Relaxed surfaces of La4IrNi3 (Imm2)

Miller indices refer to the conventional cell with roughly a = 3.9 Å, b = 8.6 Å, c = 10.9 Å. A slab's termination, or an adsorbate's site, needn't be the most stable one. Unless it was free, the lattice is the bulk crystal's, which may come from another functional.

A (121) slab (4 Ir, 16 La and 12 Ni atoms), relaxed in r2SCAN with the first 16 atoms held:
32
Lattice="7.2853 0 0 0.203 9.1451 0 0 0 25.0368" pbc="T T F"
Ni 1.527 0.22 10.648
Ni 5.236 4.821 10.61
La 6.575 2.173 10.776
La 2.933 6.667 10.809
La 2.784 2.889 11.44
La 6.522 7.467 11.433
Ni 3.937 0.13 11.637
Ir 0.587 4.851 11.575
Ni 0.477 2.753 13.438
Ni 4.186 7.354 13.399
La 1.68 0.055 13.598
La 5.525 4.706 13.565
La 5.269 0.855 14.223
La 1.734 5.422 14.23
Ni 2.887 2.663 14.427
Ir 6.823 7.384 14.365
La 3.998 4.067 8.012
La 0.679 8.932 8.071
Ni 6.357 2.219 8.197
Ni 2.819 6.867 8.192
La 3.955 0.348 8.716
La 0.37 4.94 8.66
Ir 1.822 2.319 8.773
Ni 5.188 6.663 8.945
Ni 2.866 0.732 16.108
Ni 6.621 5.256 16.15
La 4.354 7.206 16.326
La 0.549 2.624 16.415
Ni 1.845 5.294 16.817
Ir 5.489 0.857 16.925
La 0.568 8.008 16.938
La 4.201 3.306 16.986

A (001) slab (3 Ir, 12 La and 9 Ni atoms), relaxed in r2SCAN with the first 8 atoms held:
24
Lattice="3.9115 0 0 0 8.5202 0 0 0 29.859" pbc="T T F"
La 1.956 2.135 13.397
La 1.956 6.385 13.397
Ir 0 0 13.949
Ni 0 4.26 14.199
Ni 0 2.159 15.743
Ni 0 6.361 15.743
La 1.956 0 16.33
La 1.956 4.26 16.462
La 0 2.19 7.739
La 0 6.33 7.739
Ir 1.956 4.26 8.487
Ni 1.956 0 8.706
Ni 1.956 2.085 10.069
Ni 1.956 6.435 10.069
La 0 4.26 10.772
La 0 0 10.857
La 0 2.127 18.975
La 0 6.393 18.975
Ir 1.956 4.26 19.622
Ni 1.956 0 19.811
Ni 1.956 2.046 21.219
Ni 1.956 6.474 21.219
La 0 4.26 21.931
La 0 0 22.064

A (015) slab (5 Ir, 20 La and 15 Ni atoms), relaxed in r2SCAN with the first 16 atoms held:
40
Lattice="3.9115 0 0 1.9557 22.0184 0 0 0 27.6508" pbc="T T F"
La 1.956 5.925 12.136
Ni 3.911 14.785 12.242
Ni 3.911 8.183 12.374
La 1.956 16.999 12.405
La 1.956 1.793 13.218
Ir 3.911 3.999 13.211
Ni 3.911 10.607 13.336
La 1.956 12.844 13.357
La 3.911 19.701 14.294
Ni 3.911 6.542 14.4
Ni 1.956 21.96 14.532
La 1.956 8.757 14.563
La 3.911 15.569 15.376
Ir 1.956 17.775 15.369
Ni 3.911 2.364 15.494
La 1.956 4.602 15.515
La 0 0 7.759
Ni 1.956 1.997 8.225
La 1.956 18.157 8.825
Ir 3.911 20.337 9.055
La 1.956 14.071 9.93
La 3.911 2.911 10.136
Ni 1.956 0.806 10.226
Ni 3.911 16.375 10.309
La 1.956 10.052 10.999
Ni 3.911 18.726 11.123
Ir 3.911 12.277 11.201
La 1.956 20.995 11.302
La 3.911 11.544 16.424
Ni 1.956 20.343 16.415
La 1.956 0.563 16.734
Ni 1.956 13.836 16.763
Ir 1.956 9.73 17.529
Ni 1.956 16.174 17.582
La 3.911 18.432 17.673
La 3.911 7.722 17.787
Ni 1.956 12.27 18.606
La 3.911 14.518 18.929
Ni 1.956 8.761 19.889
La 3.911 10.645 20.01

A (105) slab (6 Ir, 24 La and 18 Ni atoms), relaxed in r2SCAN with the first 19 atoms held:
48
Lattice="8.5202 0 0 -4.2601 11.2573 0 0 0 26.8876" pbc="T T F"
Ni 2.159 0.213 11.316
Ni 6.361 0.213 11.316
Ir 0 4.5 11.696
Ni 4.26 4.376 11.913
La -2.135 6.472 12.185
La 2.135 6.472 12.185
La 0 1.621 12.795
La 4.26 1.556 12.91
Ni 2.159 3.611 13.254
Ni 6.361 3.611 13.254
Ir 0 7.897 13.633
Ni 4.26 7.773 13.851
La -2.135 9.87 14.123
La 2.135 9.87 14.123
La 0 5.019 14.733
La 4.26 4.953 14.847
Ni -2.159 7.008 15.192
Ni 2.159 7.008 15.192
Ir 4.26 0.038 15.571
La -2.159 10.974 8.322
La 2.159 10.973 8.322
Ir 4.261 8.976 8.398
Ni 0.001 9.017 8.497
La 4.26 6.379 8.724
La -0.002 6.302 8.982
Ni -2.077 8.044 9.487
Ni 2.075 8.044 9.486
Ir 0.002 0.966 9.901
Ni 4.261 0.837 10.085
La 2.113 3.08 10.263
La 6.408 3.08 10.263
La -0.001 9.436 11.076
La 4.259 9.475 11.07
Ni 4.26 11.089 15.719
La 2.089 1.986 15.895
La 6.431 1.986 15.894
La 0 8.392 16.644
La 4.26 8.321 16.726
Ni -2.201 10.542 17.02
Ni 2.198 10.541 17.02
Ir 4.261 3.43 17.437
Ni 0.001 3.355 17.502
La 2.145 5.052 18.145
La 6.376 5.054 18.144
Ni 1.999 2.329 18.497
Ni 6.521 2.33 18.496
La 4.26 0.525 18.553
La 0 0.371 18.669

A (123) slab (5 Ir, 20 La and 15 Ni atoms), relaxed in r2SCAN with the first 10 atoms held:
40
Lattice="7.2853 0 0 -2.8821 11.2021 0 0 0 25.4914" pbc="T T F"
La 5.88 0.496 10.839
La 3.234 2.805 12.375
La 1.799 8.399 12.381
Ni 0.898 0.856 12.661
Ni -0.508 6.422 12.692
Ir 0.652 11.094 12.716
Ni 1.902 5.444 12.869
La -1.695 9.124 13.036
La -0.355 3.497 13.117
La 4.284 5.807 14.652
La -0.376 2.356 7.86
La -1.772 7.845 7.916
Ni 4.821 0.645 8.308
La 3.451 3.173 8.435
Ni 3.389 6.248 8.509
La 2.01 8.757 8.505
Ni 3.998 10.532 8.507
Ir 5.557 4.783 8.57
La 0.785 5.478 10.021
La -0.706 11.074 9.998
Ir -0.324 8.149 10.29
Ni 0.945 2.491 10.406
Ni 4.238 8.955 10.371
Ni 5.751 3.311 10.571
La 4.519 6.127 10.984
La 5.761 0.201 14.507
Ir 4.55 2.935 14.983
Ni 1.907 3.817 15.123
Ni 3.051 8.578 15.093
Ni 0.491 9.376 15.126
La 2.226 0.815 15.417
La 0.717 6.46 15.517
La -0.531 3.158 16.902
Ni 6.854 0.012 17.014
Ni 4.736 1.248 16.958
Ni 3.194 7.063 16.985
La -1.984 8.671 17.01
Ir 5.538 5.743 17.153
La 3.365 4.045 17.594
La 1.831 9.632 17.573

A (010) slab (3 Ir, 12 La and 9 Ni atoms), relaxed in r2SCAN with the first 8 atoms held:
24
Lattice="3.9115 0 0 0 11.1539 0 0 0 26.3196" pbc="T T F"
La 0 1.439 12.08
Ni 0 4.885 12.08
La 1.956 7.147 12.08
Ir 1.956 10.211 12.08
Ni 1.956 0.852 14.24
La 1.956 4.082 14.205
Ni 0 6.429 14.181
La 0 9.659 14.216
La 0 1.596 7.778
La 1.956 6.601 7.762
Ni 1.956 10.697 8.076
Ir 0 4.606 8.166
Ni 1.956 0.947 9.945
La 0 9.593 9.901
Ni 0 6.469 9.998
La 1.956 3.938 10.128
La 0 1.553 16.31
La 1.956 7.211 16.256
Ir 0 4.612 16.369
Ni 1.956 10.267 16.361
Ni 1.956 0.702 18.144
Ni 0 6.657 18.069
La 1.956 4.248 18.339
La 0 9.738 18.439

A (101) slab (3 Ir, 12 La and 9 Ni atoms), relaxed in r2SCAN with the first 8 atoms held:
24
Lattice="7.2853 0 0 -2.3031 6.9117 0 0 0 25.7426" pbc="T T F"
La 2.543 3.419 11.511
La -2.151 6.802 11.555
Ir 0.195 5.111 12.569
Ni 5.18 1.517 12.651
Ni 0.305 2.369 13.162
Ni 2.831 5.873 13.162
La 2.799 0.615 14.231
La 5.283 4.062 14.231
La 2.895 3.165 7.782
La -1.028 5.993 7.946
Ni 6.584 0.506 9.033
Ir 1.054 4.492 9.198
Ni 1.415 1.615 9.417
Ni 3.898 5.059 9.417
La 3.886 0.021 10.49
La 6.191 3.218 10.49
La 6.398 0.64 15.318
La 1.542 4.14 15.299
Ni 4.001 2.368 16.376
Ir -0.894 5.896 16.354
Ni -0.869 3.16 16.66
Ni 1.709 6.737 16.66
La 2.028 1.155 17.9
La 4.528 4.623 17.9

A (103) slab (4 Ir, 16 La and 12 Ni atoms), relaxed in r2SCAN with the first 16 atoms held:
32
Lattice="8.5202 0 0 -4.2601 8.0949 0 0 0 25.025" pbc="T T F"
Ir 4.26 7.737 10.515
Ni 0 7.565 10.696
La 4.26 4.679 10.893
La 0 4.588 10.989
La 2.135 1.44 11.462
La 6.385 1.44 11.462
Ni -2.101 6.501 11.815
Ni 2.101 6.501 11.815
Ir 0 2.477 13.21
Ni 4.26 2.305 13.391
La 4.26 7.514 13.588
La 0 7.423 13.684
La -2.135 4.275 14.157
La 2.135 4.275 14.157
Ni 2.159 1.241 14.51
Ni 6.361 1.241 14.51
La 4.26 2.117 8.053
Ir 4.26 4.715 8.219
La 0 1.931 8.314
Ni 0 4.679 8.388
La -2.121 6.686 8.773
La 2.121 6.686 8.773
Ni 2.076 3.545 9.139
Ni 6.445 3.545 9.139
Ni 4.26 5.302 15.965
Ir 0 5.41 15.951
La 4.26 2.146 16.323
La 0 2.231 16.257
Ni 2.235 4.118 16.751
Ni 6.285 4.118 16.751
La -2.129 6.84 16.936
La 2.129 6.84 16.936

A (013) slab (3 Ir, 12 La and 9 Ni atoms), relaxed in r2SCAN with the first 12 atoms held:
24
Lattice="3.9115 0 0 1.9557 13.9441 0 0 0 26.4382" pbc="T T F"
Ni 1.956 4.184 11.228
La 3.911 1.916 11.342
La 3.911 8.941 11.477
Ni 1.956 6.727 11.803
Ir 1.956 0.18 12.702
La 1.956 11.946 13.05
La 3.911 5.089 13.302
Ni 1.956 2.876 13.483
Ni 3.911 10.319 14.635
La 1.956 8.051 14.75
La 3.911 1.132 14.885
Ni 3.911 12.862 15.211
La 3.911 9.372 7.85
Ni 1.956 11.407 8.003
Ir 1.956 7.93 9.412
La 3.911 5.729 9.598
La 3.911 12.618 9.802
Ni 1.956 10.582 10.174
Ir 3.911 6.429 16.114
La 1.956 4.491 16.654
La 1.956 11.391 16.704
Ni 3.911 9.121 16.764
La 1.956 7.741 18.422
Ni 3.911 5.877 18.588

A (141) slab (6 Ir, 24 La and 18 Ni atoms), relaxed in r2SCAN with the first 20 atoms held:
48
Lattice="9.1474 0 0 4.2913 11.0133 0 0 0 26.4794" pbc="T T F"
Ir 12.072 8.241 11.238
Ni 9.774 2.541 11.28
Ni 7.464 9.609 11.51
Ni 5.346 4.092 11.561
La 3.36 1.594 12.065
La 5.511 7.098 12.074
La 7.14 1.97 12.577
La 9.366 7.579 12.555
Ni 7.265 4.908 13.125
Ir 9.563 10.608 13.083
Ni 0.664 0.962 13.355
Ni 2.837 6.458 13.406
La 9.998 3.961 13.91
La 12.149 9.465 13.919
La 4.631 4.337 14.421
La 6.857 9.945 14.4
Ir 2.763 1.962 14.928
Ni 4.756 7.274 14.97
Ni 7.302 3.329 15.2
Ni 9.475 8.825 15.251
Ni 3.439 4.527 8.383
Ni 5.805 10.106 8.368
La 1.478 2.164 8.535
La 3.699 7.676 8.518
La 5.268 2.779 8.881
La 7.418 8.116 8.858
Ni 3.245 0.291 9.522
Ir 5.526 5.836 9.453
Ni 7.862 1.851 9.915
Ni 9.955 7.243 9.949
La 8.028 4.773 10.284
La 10.178 10.301 10.271
La 2.698 5.084 10.82
La 4.82 10.542 10.778
La 7.527 6.447 15.643
La 5.387 0.889 15.772
La 9.216 1.222 16.199
La 11.261 6.654 16.257
Ir 9.34 4.177 16.624
Ni 11.4 9.547 16.554
Ni 4.844 5.709 16.942
Ni 2.669 0.136 17.018
La 2.828 3.222 17.591
La 4.976 8.73 17.646
La 6.734 3.925 18.048
La 8.656 9.188 18.093
Ni 4.503 1.289 18.191
Ir 6.859 6.989 18.211
